Relaxed structures: Pnma GdAlO3(110) on P63/mmc BN(0001)

1 cell of GdAlO3(110) on 8 of BN(0001), with [001] along [11-20]; the film is strained by −4.0% and −4.7% in the plane and +2.5% along its normal. The learned potential PET-MAD placed the film on the substrate, for up to three pairs of terminations. DFT then relaxed up to 6 Å on each side of the interface, with the rest of the substrate held and the rest of the film rigid, and the same atoms of each slab alone.

The interface (18 Al, 48 B, 18 Gd, 48 N and 54 O atoms), relaxed in r2SCAN+rVV10:
186
Lattice="5.0046 0 0 0 8.6682 0 0 0 53.76" pbc="T T F"
N 1.268 0.723 7.217
N 3.77 0.723 7.217
B 0.017 1.445 7.217
B 2.519 1.445 7.217
N 0.017 2.89 7.217
N 2.519 2.89 7.217
B 1.268 3.612 7.217
B 3.77 3.612 7.217
N 1.268 5.057 7.217
N 3.77 5.057 7.217
B 0.017 5.779 7.217
B 2.519 5.779 7.217
N 0.017 7.224 7.217
N 2.519 7.224 7.217
B 1.268 7.946 7.217
B 3.77 7.946 7.217
B 1.242 0.713 10.54
B 3.744 0.713 10.54
N 2.493 1.436 10.54
N 4.995 1.436 10.54
B 2.493 2.88 10.54
B 4.995 2.88 10.54
N 1.241 3.603 10.54
N 3.744 3.603 10.54
B 1.242 5.047 10.54
B 3.744 5.047 10.54
N 2.493 5.77 10.54
N 4.995 5.77 10.54
B 2.493 7.214 10.54
B 4.995 7.214 10.54
N 1.241 7.937 10.54
N 3.744 7.937 10.54
N 1.251 0.722 13.909
N 3.753 0.722 13.909
B 0 1.445 13.909
B 2.502 1.445 13.909
N 0 2.889 13.909
N 2.502 2.889 13.909
B 1.251 3.612 13.909
B 3.753 3.612 13.909
N 1.251 5.056 13.909
N 3.753 5.056 13.909
B 0 5.779 13.909
B 2.502 5.779 13.909
N 0 7.223 13.909
N 2.502 7.223 13.909
B 1.251 7.946 13.909
B 3.753 7.946 13.909
B 1.251 0.722 17.145
B 3.753 0.722 17.145
N 0 1.445 17.145
N 2.502 1.445 17.145
B 0 2.889 17.145
B 2.502 2.889 17.145
N 1.251 3.612 17.145
N 3.753 3.612 17.145
B 1.251 5.056 17.145
B 3.753 5.056 17.145
N 0 5.779 17.145
N 2.502 5.779 17.145
B 0 7.223 17.145
B 2.502 7.223 17.145
N 1.251 7.946 17.145
N 3.753 7.946 17.145
N 1.242 0.7 20.419
N 3.744 0.7 20.418
B 2.493 1.422 20.419
B 4.995 1.422 20.421
N 2.493 2.868 20.419
N 4.995 2.867 20.417
B 1.242 3.589 20.419
B 3.744 3.589 20.419
N 1.242 5.034 20.421
N 3.744 5.034 20.424
B 2.493 5.757 20.421
B 4.996 5.757 20.418
N 2.493 7.201 20.419
N 4.996 7.201 20.423
B 1.242 7.924 20.42
B 3.744 7.925 20.421
B 3.724 0.695 23.743
N 4.973 1.409 23.695
N 1.217 3.582 23.732
N 3.721 3.587 23.741
B 1.23 5.018 23.724
B 3.708 5.025 23.679
N 2.469 5.752 23.662
B 2.472 7.199 23.741
N 3.722 7.916 23.734
B 1.218 0.696 23.756
N 2.471 1.416 23.76
B 4.974 2.844 23.761
B 2.467 2.854 23.758
N 4.97 5.741 23.833
B 4.969 7.206 23.788
N 1.218 7.914 23.781
O 4.846 2.565 26.422
Gd 4.553 4.747 26.454
O 2.249 4.622 26.726
O 3.683 6.782 26.99
Al 2.207 6.127 27.806
Al 4.546 1.792 27.887
O 0.565 5.294 28.416
Gd 1.954 3.372 28.633
O 3.443 0.774 28.717
O 1.685 7.546 28.755
O 0.921 1.383 28.868
O 4.158 3.218 28.908
Gd 4.5 7.428 28.976
O 3.073 5.465 29.259
Al 2.05 0.316 29.825
Al 4.547 4.677 29.966
O 1.017 3.844 30.65
Gd 4.603 1.865 30.863
O 2.393 1.751 31.047
O 4.912 6.149 30.963
O 3.176 8.01 30.98
O 0.676 8.57 31.05
Gd 2.112 6.026 31.246
O 3.532 4.042 31.407
Al 2.058 3.222 32.111
Al 4.569 7.542 32.116
O 0.604 2.349 32.874
Gd 1.999 0.464 33.012
O 1.679 4.702 33.149
O 3.504 6.449 33.213
O 1.002 7.177 33.238
O 4.182 0.254 33.304
Gd 4.502 4.495 33.44
O 3.106 2.608 33.578
Al 4.561 1.748 34.327
Al 2.06 6.083 34.327
O 1.012 0.889 35.076
Gd 4.621 7.67 35.215
O 4.942 3.241 35.351
O 3.117 4.988 35.413
O 0.614 5.716 35.442
O 2.439 7.463 35.506
Gd 2.119 3.034 35.641
O 3.514 1.148 35.781
Al 2.059 0.288 36.53
Al 4.561 4.621 36.529
O 0.604 8.095 37.279
Gd 1.999 6.211 37.417
O 1.679 1.781 37.554
O 3.504 3.527 37.618
O 1.002 4.256 37.643
O 4.182 6 37.709
Gd 4.502 1.573 37.845
O 3.106 8.355 37.983
Al 2.06 3.162 38.732
Al 4.561 7.495 38.732
O 1.012 6.635 39.481
Gd 4.621 4.749 39.62
O 4.942 0.32 39.756
O 3.117 2.066 39.819
O 0.614 2.795 39.847
O 2.439 4.541 39.911
Gd 2.119 0.112 40.047
O 3.514 6.894 40.186
Al 4.562 1.685 40.946
Al 2.047 6.032 40.938
O 0.564 5.164 41.607
Gd 2.001 3.252 41.758
O 1.657 7.526 41.933
O 3.496 0.608 42.04
O 1.01 1.304 42.052
O 4.159 3.073 42.094
Gd 4.494 7.326 42.193
O 3.076 5.402 42.411
Al 4.586 4.549 43.068
Al 2.045 0.216 43.221
O 1.076 3.711 43.767
Gd 4.598 1.819 44.008
O 0.053 6.028 44.052
O 3.08 7.7 44.191
O 0.538 8.514 44.237
O 2.482 1.589 44.372
Gd 2.182 5.731 44.471
O 3.59 3.942 44.612
Al 4.549 7.399 45.106
Al 1.883 2.996 45.255
O 0.35 2.386 46.014
O 1.895 4.448 46.372
O 4.333 6.522 46.544
Gd 4.561 4.388 46.56

The strained slab of Pnma GdAlO3(110) alone (18 Al, 18 Gd and 54 O atoms), relaxed in r2SCAN+rVV10:
90
Lattice="5.0046 0 0 0 8.6682 0 0 0 33.6" pbc="T T F"
O 4.792 2.589 6.701
Gd 4.524 4.742 6.744
O 2.227 4.637 6.976
O 3.675 6.771 7.276
Al 2.188 6.125 8.073
Al 4.519 1.776 8.152
O 0.537 5.266 8.685
Gd 1.923 3.363 8.88
O 3.435 0.748 9.002
O 1.654 7.533 9.02
O 0.908 1.377 9.124
O 4.12 3.194 9.189
Gd 4.478 7.41 9.26
O 3.045 5.446 9.526
Al 2.025 0.299 10.095
Al 4.517 4.652 10.24
O 0.995 3.816 10.912
Gd 4.577 1.844 11.125
O 4.888 6.122 11.233
O 2.369 1.721 11.323
O 3.139 7.976 11.256
O 0.64 8.55 11.311
Gd 2.086 5.995 11.52
O 3.506 4.019 11.68
Al 2.031 3.192 12.38
Al 4.54 7.516 12.386
O 0.576 2.318 13.143
Gd 1.971 0.434 13.282
O 1.652 4.672 13.419
O 3.476 6.419 13.482
O 0.975 7.147 13.508
O 4.154 0.223 13.573
Gd 4.474 4.464 13.71
O 3.079 2.578 13.847
Al 4.534 1.718 14.597
Al 2.032 6.053 14.596
O 0.985 0.858 15.346
Gd 4.594 7.64 15.485
O 4.914 3.211 15.621
O 3.09 4.958 15.683
O 0.587 5.686 15.712
O 2.411 7.433 15.775
Gd 2.092 3.003 15.911
O 3.487 1.117 16.05
Al 2.032 0.258 16.8
Al 4.534 4.591 16.799
O 0.576 8.065 17.549
Gd 1.971 6.18 17.687
O 1.652 1.751 17.824
O 3.476 3.497 17.888
O 0.975 4.226 17.913
O 4.154 5.97 17.979
Gd 4.474 1.543 18.115
O 3.079 8.325 18.253
Al 2.032 3.131 19.001
Al 4.534 7.465 19.002
O 0.985 6.605 19.751
Gd 4.594 4.718 19.89
O 4.914 0.289 20.026
O 3.09 2.036 20.088
O 0.587 2.765 20.117
O 2.411 4.511 20.181
Gd 2.092 0.082 20.317
O 3.487 6.864 20.456
Al 4.534 1.655 21.216
Al 2.019 6.001 21.208
O 0.536 5.134 21.877
Gd 1.973 3.222 22.028
O 1.629 7.496 22.203
O 3.469 0.577 22.31
O 0.983 1.274 22.321
O 4.132 3.043 22.363
Gd 4.467 7.296 22.463
O 3.049 5.372 22.681
Al 4.558 4.519 23.337
Al 2.017 0.185 23.491
O 1.048 3.681 24.037
Gd 4.57 1.789 24.278
O 0.025 5.998 24.321
O 3.052 7.67 24.461
O 0.511 8.484 24.507
O 2.454 1.558 24.642
Gd 2.155 5.701 24.741
O 3.562 3.912 24.882
Al 4.522 7.369 25.376
Al 1.855 2.966 25.525
O 0.322 2.356 26.284
O 1.868 4.418 26.642
Gd 4.534 4.357 26.83
O 4.306 6.492 26.814

The interface (18 Al, 48 B, 18 Gd, 48 N and 54 O atoms), relaxed in r2SCAN+rVV10:
186
Lattice="5.0046 0 0 0 8.6682 0 0 0 53.76" pbc="T T F"
N 1.268 0.723 7.428
N 3.77 0.723 7.428
B 0.017 1.445 7.429
B 2.519 1.445 7.429
N 0.017 2.89 7.428
N 2.519 2.89 7.428
B 1.268 3.612 7.429
B 3.77 3.612 7.429
N 1.268 5.057 7.428
N 3.77 5.057 7.428
B 0.017 5.779 7.429
B 2.519 5.779 7.429
N 0.017 7.224 7.428
N 2.519 7.224 7.428
B 1.268 7.946 7.429
B 3.77 7.946 7.429
B 1.242 0.713 10.752
B 3.744 0.713 10.752
N 2.493 1.436 10.752
N 4.995 1.436 10.752
B 2.493 2.88 10.752
B 4.995 2.88 10.752
N 1.241 3.603 10.752
N 3.744 3.603 10.752
B 1.242 5.047 10.752
B 3.744 5.047 10.752
N 2.493 5.77 10.752
N 4.995 5.77 10.752
B 2.493 7.214 10.752
B 4.995 7.214 10.752
N 1.241 7.937 10.752
N 3.744 7.937 10.752
N 1.251 0.722 14.12
N 3.753 0.722 14.12
B 0 1.445 14.12
B 2.502 1.445 14.12
N 0 2.889 14.12
N 2.502 2.889 14.12
B 1.251 3.612 14.12
B 3.753 3.612 14.12
N 1.251 5.056 14.12
N 3.753 5.056 14.12
B 0 5.779 14.12
B 2.502 5.779 14.12
N 0 7.223 14.12
N 2.502 7.223 14.12
B 1.251 7.946 14.12
B 3.753 7.946 14.12
B 1.251 0.722 17.356
B 3.753 0.722 17.356
N 0 1.445 17.356
N 2.502 1.445 17.356
B 0 2.889 17.356
B 2.502 2.889 17.356
N 1.251 3.612 17.356
N 3.753 3.612 17.356
B 1.251 5.056 17.356
B 3.753 5.056 17.356
N 0 5.779 17.356
N 2.502 5.779 17.356
B 0 7.223 17.356
B 2.502 7.223 17.356
N 1.251 7.946 17.356
N 3.753 7.946 17.356
N 1.28 0.761 20.676
N 3.782 0.762 20.678
B 0.029 1.483 20.675
B 2.53 1.483 20.676
N 0.029 2.928 20.678
N 2.531 2.928 20.671
B 1.281 3.651 20.672
B 3.782 3.651 20.673
N 1.28 5.096 20.673
N 3.783 5.095 20.674
B 0.029 5.818 20.677
B 2.531 5.818 20.676
N 0.028 7.263 20.678
N 2.531 7.262 20.679
B 1.28 7.984 20.679
B 3.782 7.985 20.679
B 0.045 2.972 23.863
N 3.803 3.692 23.914
B 1.3 0.795 24.021
B 3.788 0.798 23.992
N 0.04 1.531 23.994
N 2.545 1.521 23.954
B 2.549 2.961 23.97
N 1.294 3.687 23.952
B 1.294 5.141 24.001
B 3.799 5.144 23.957
N 0.044 5.86 23.965
N 2.547 5.857 24.004
B 0.045 7.304 24.005
B 2.543 7.303 24.021
N 1.294 8.023 24.003
N 3.797 8.026 24.028
Gd 0.105 2.842 26.721
O 2.918 2.932 26.737
O 1.075 0.797 26.804
O 0.955 4.867 26.849
Al 2.41 4.275 27.791
Al 0.068 0.04 27.945
O 3.69 7.731 28.224
Gd 0.059 5.866 28.651
Gd 2.446 1.327 28.776
O 4.631 1.5 28.795
O 3.965 3.961 28.839
O 1.435 3.273 28.899
O 2.274 5.72 28.92
O 1.147 8.029 29.153
Al 2.628 7.224 29.877
Al 0.024 2.88 29.957
O 4.059 6.415 30.679
O 2.961 0.072 30.832
Gd 2.628 4.451 30.838
O 1.135 1.842 31.029
O 3.653 2.495 31.08
O 0.416 4.31 31.077
Gd 0.151 8.528 31.263
O 1.559 6.613 31.376
Al 2.584 1.414 32.09
Al 0.08 5.763 32.124
O 3.631 4.879 32.876
Gd 0.022 2.994 33.015
O 1.527 0.311 33.215
O 4.03 1.039 33.241
O 4.707 7.232 33.151
O 2.204 2.784 33.306
Gd 2.525 7.025 33.442
O 1.129 5.139 33.58
Al 2.584 4.278 34.33
Al 0.083 8.614 34.329
O 4.04 3.419 35.078
Gd 2.644 1.532 35.217
O 2.965 5.771 35.354
O 1.14 7.518 35.416
O 3.642 8.246 35.444
O 0.462 1.325 35.508
Gd 0.142 5.564 35.644
O 1.538 3.678 35.783
Al 0.082 2.819 36.532
Al 2.584 7.152 36.532
O 3.631 1.958 37.281
Gd 0.022 0.073 37.42
O 4.707 4.311 37.557
O 1.527 6.058 37.62
O 4.03 6.786 37.646
O 2.204 8.531 37.711
Gd 2.525 4.103 37.848
O 1.129 2.217 37.985
Al 2.584 1.357 38.735
Al 0.083 5.692 38.734
O 4.04 0.497 39.483
Gd 2.644 7.279 39.623
O 2.965 2.85 39.759
O 1.14 4.597 39.821
O 3.642 5.325 39.849
O 0.462 7.072 39.913
Gd 0.142 2.642 40.049
O 1.538 0.756 40.188
Al 0.066 8.549 40.931
Al 2.586 4.206 40.974
O 3.57 7.667 41.647
Gd 0.005 5.802 41.759
O 4.683 1.355 41.922
O 1.544 3.074 41.964
O 4.075 3.846 42.024
Gd 2.517 1.138 42.223
O 2.156 5.536 42.237
O 1.067 7.893 42.398
Al 0.133 2.729 43.075
Al 2.53 7.062 43.168
O 4.04 6.233 43.868
O 3.688 2.388 44.142
O 2.938 8.563 44.099
O 1.156 1.586 44.188
Gd 2.74 4.319 44.23
O 0.604 4.07 44.263
Gd 0.098 8.373 44.45
O 1.494 6.548 44.818
Al 0.122 5.539 45.084
Al 2.742 1.326 45.249
O 4.226 0.747 46.168
Gd 0.069 2.738 46.203
O 4.105 4.755 46.202
O 2.182 2.587 46.364

The strained slab of Pnma GdAlO3(110) alone (18 Al, 18 Gd and 54 O atoms), relaxed in r2SCAN+rVV10:
90
Lattice="5.0046 0 0 0 8.6682 0 0 0 33.6" pbc="T T F"
Gd 0.084 2.839 7.039
O 2.925 2.952 6.961
O 1.042 0.806 7.068
O 0.935 4.852 7.114
Al 2.4 4.266 8.037
Al 0.054 0.03 8.21
O 3.679 7.724 8.508
Gd 0.051 5.857 8.906
Gd 2.434 1.304 9.056
O 4.616 1.485 9.074
O 3.961 3.942 9.097
O 1.43 3.253 9.153
O 2.267 5.702 9.181
O 1.138 8.014 9.415
Al 2.622 7.206 10.14
Al 0.019 2.866 10.225
O 4.051 6.394 10.944
O 2.95 0.053 11.101
Gd 2.622 4.437 11.099
O 1.13 1.823 11.29
O 3.645 2.479 11.347
O 0.411 4.29 11.343
Gd 0.142 8.508 11.529
O 1.55 6.594 11.64
Al 2.576 1.395 12.358
Al 0.072 5.744 12.39
O 3.623 4.859 13.143
Gd 0.014 2.974 13.281
O 4.698 7.212 13.418
O 1.518 0.29 13.481
O 4.021 1.019 13.507
O 2.196 2.764 13.572
Gd 2.516 7.004 13.709
O 1.121 5.118 13.846
Al 2.576 4.258 14.596
Al 0.074 8.593 14.595
O 4.032 3.398 15.345
Gd 2.636 1.512 15.484
O 2.956 5.751 15.62
O 1.132 7.498 15.682
O 3.634 8.226 15.71
O 0.453 1.304 15.774
Gd 0.134 5.543 15.91
O 1.529 3.658 16.049
Al 0.074 2.798 16.799
Al 2.576 7.131 16.798
O 3.623 1.937 17.548
Gd 0.014 0.052 17.686
O 4.698 4.291 17.823
O 1.518 6.037 17.887
O 4.021 6.766 17.912
O 2.196 8.51 17.977
Gd 2.516 4.083 18.114
O 1.121 2.197 18.251
Al 2.576 1.337 19.001
Al 0.074 5.672 19
O 4.032 0.477 19.75
Gd 2.636 7.258 19.889
O 2.956 2.829 20.025
O 1.132 4.576 20.087
O 3.634 5.305 20.116
O 0.453 7.051 20.18
Gd 0.134 2.622 20.315
O 1.529 0.736 20.455
Al 2.578 4.186 21.24
Al 0.058 8.529 21.197
O 3.562 7.646 21.914
Gd 5.002 5.782 22.026
O 4.674 1.334 22.188
O 1.536 3.053 22.23
O 4.067 3.826 22.29
Gd 2.509 1.118 22.489
O 2.147 5.516 22.503
O 1.059 7.872 22.664
Al 0.124 2.709 23.341
Al 2.522 7.042 23.434
O 4.032 6.213 24.135
O 3.679 2.367 24.409
O 2.929 8.543 24.365
O 1.148 1.566 24.455
O 0.595 4.05 24.529
Gd 2.731 4.299 24.497
Gd 0.089 8.352 24.716
O 1.486 6.527 25.084
Al 0.114 5.518 25.35
Al 2.734 1.305 25.516
O 4.218 0.727 26.434
Gd 0.06 2.717 26.469
O 4.097 4.734 26.468
O 2.174 2.566 26.631
